Relaxed structures: P4/mmm CoPt(001) on Fm-3m PbS(100)

5 cells of CoPt(001) on 2 of PbS(100), with [2-10] along [001]; the film is strained by −0.5% and −0.5% in the plane and +0.5% along its normal. The learned potential PET-MAD placed the film on the substrate, for up to three pairs of terminations. DFT then relaxed up to 6 Å on each side of the interface, with the rest of the substrate held and the rest of the film rigid, and the same atoms of each slab alone.

The strained slab of P4/mmm CoPt(001) alone (20 Co and 20 Pt atoms), relaxed in r2SCAN+rVV10:
40
Lattice="4.2033 4.2033 0 -4.2033 4.2033 0 0 0 26.88" pbc="T T F"
Co 0.154 0.162 6.945
Co 0.995 2.683 6.945
Co -1.527 3.524 6.945
Co 1.836 5.205 6.945
Co -0.686 6.046 6.945
Pt -0.686 1.843 8.777
Pt 2.676 3.524 8.777
Pt 0.154 4.365 8.777
Pt -2.368 5.205 8.777
Pt 0.995 6.887 8.777
Co 0.154 0.162 10.635
Co 0.995 2.683 10.635
Co -1.527 3.524 10.635
Co 1.836 5.205 10.635
Co -0.686 6.046 10.635
Pt -0.686 1.843 12.507
Pt 2.676 3.524 12.507
Pt 0.154 4.365 12.507
Pt -2.368 5.205 12.507
Pt 0.995 6.887 12.507
Co 0.154 0.162 14.373
Co 0.995 2.683 14.373
Co -1.527 3.524 14.373
Co 1.836 5.205 14.373
Co -0.686 6.046 14.373
Pt -0.686 1.843 16.239
Pt 2.676 3.524 16.239
Pt 0.154 4.365 16.239
Pt -2.368 5.205 16.239
Pt 0.995 6.887 16.239
Co 0.154 0.162 18.105
Co 0.995 2.683 18.105
Co -1.527 3.524 18.105
Co 1.836 5.205 18.105
Co -0.686 6.046 18.105
Pt -0.686 1.843 19.971
Pt 2.676 3.524 19.971
Pt 0.154 4.365 19.971
Pt -2.368 5.205 19.971
Pt 0.995 6.887 19.971

The interface (20 Co, 16 Pb, 20 Pt and 16 S atoms), relaxed in r2SCAN+rVV10:
72
Lattice="4.2033 4.2033 0 -4.2033 4.2033 0 0 0 50.4" pbc="T T F"
S 0.006 0.008 7.101
Pb -2.097 2.104 7.055
S 0.006 4.211 7.101
Pb -2.097 6.307 7.055
S -2.096 2.099 9.832
S -2.096 6.302 9.832
Pb -4.201 4.201 9.876
Pb 0.003 4.201 9.876
S 0 0 12.985
Pb -2.102 2.102 12.985
Pb 2.102 2.102 12.985
S 0 4.203 12.985
Pb 0 0 15.957
S -2.102 2.102 15.957
S 2.102 2.102 15.957
Pb 0 4.203 15.957
S 0 0 18.93
Pb -2.102 2.102 18.93
Pb 2.102 2.102 18.93
S 0 4.203 18.93
Pb 0 0 21.902
S -2.102 2.102 21.902
S 2.102 2.102 21.902
Pb 0 4.203 21.902
Pb 1.971 2.136 24.742
S -4.131 4.25 24.738
S 0.068 4.203 24.736
Pb 1.978 6.322 24.805
Pb -1.369 4.458 27.739
Pb 2.869 4.225 27.87
S 1.004 6.456 27.919
S 0.528 2.451 28.215
Pt -0.071 1.187 30.245
Pt 1.591 6.299 30.235
Pt 0.771 3.757 30.305
Pt -0.93 7.093 30.427
Pt -1.745 4.594 30.458
Co -0.927 2.842 32.122
Co 2.442 4.639 32.11
Co 0.026 5.406 32.146
Co 1.567 2.091 32.152
Co -3.465 3.739 32.155
Pt -0.07 1.215 34.035
Pt 0.768 3.743 34.027
Pt -1.748 4.586 34.012
Pt 1.615 6.271 34.041
Pt -0.915 7.102 34.018
Co 1.611 2.062 35.878
Co -0.911 2.903 35.878
Co -3.433 3.744 35.878
Co 2.451 4.584 35.878
Co -0.071 5.425 35.878
Pt -0.071 1.222 37.744
Pt 0.77 3.744 37.744
Pt -1.752 4.584 37.744
Pt 1.611 6.266 37.744
Pt -0.911 7.106 37.744
Co 1.611 2.062 39.61
Co -0.911 2.903 39.61
Co -3.433 3.744 39.61
Co 2.451 4.584 39.61
Co -0.071 5.425 39.61
Pt -0.071 1.222 41.476
Pt 0.77 3.744 41.476
Pt -1.752 4.584 41.476
Pt 1.611 6.266 41.476
Pt -0.911 7.106 41.476
Co 1.611 2.062 43.342
Co -0.911 2.903 43.342
Co -3.433 3.744 43.342
Co 2.451 4.584 43.342
Co -0.071 5.425 43.342

The strained slab of P4/mmm CoPt(001) alone (20 Co and 20 Pt atoms), relaxed in r2SCAN+rVV10:
40
Lattice="4.2033 4.2033 0 -4.2033 4.2033 0 0 0 26.88" pbc="T T F"
Pt -0.068 1.217 6.974
Pt 0.773 3.739 6.974
Pt -1.749 4.58 6.974
Pt 1.613 6.261 6.974
Pt -0.909 7.102 6.974
Co 1.613 2.058 8.741
Co -0.909 2.898 8.741
Co -3.431 3.739 8.741
Co 2.454 4.58 8.741
Co -0.068 5.42 8.741
Pt -0.068 1.217 10.663
Pt 0.772 3.739 10.663
Pt -1.75 4.58 10.663
Pt 1.613 6.261 10.663
Pt -0.909 7.102 10.663
Co 1.613 2.058 12.507
Co -0.909 2.898 12.507
Co -3.431 3.739 12.507
Co 2.454 4.58 12.507
Co -0.068 5.42 12.507
Pt -0.068 1.217 14.373
Pt 0.772 3.739 14.373
Pt -1.75 4.58 14.373
Pt 1.613 6.261 14.373
Pt -0.909 7.101 14.373
Co 1.613 2.058 16.239
Co -0.909 2.898 16.239
Co -3.431 3.739 16.239
Co 2.454 4.58 16.239
Co -0.068 5.42 16.239
Pt -0.068 1.217 18.105
Pt 0.772 3.739 18.105
Pt -1.75 4.58 18.105
Pt 1.613 6.261 18.105
Pt -0.909 7.101 18.105
Co 1.613 2.058 19.971
Co -0.909 2.898 19.971
Co -3.431 3.739 19.971
Co 2.454 4.58 19.971
Co -0.068 5.42 19.971
